Relaxed crystal structures

ScNiSb (F-43m), relaxed in PBE:
{"group": "F-43m", "cell": {"a": 6.117}, "sites": [["Sc", "4a", 0, 0, 0], ["Ni", "4c", 0.25, 0.25, 0.25], ["Sb", "4b", 0.5, 0.5, 0.5]]}

ThCoSb (F-43m), relaxed in PBE:
{"group": "F-43m", "cell": {"a": 6.522}, "sites": [["Th", "4a", 0, 0, 0], ["Co", "4c", 0.25, 0.25, 0.25], ["Sb", "4b", 0.5, 0.5, 0.5]]}
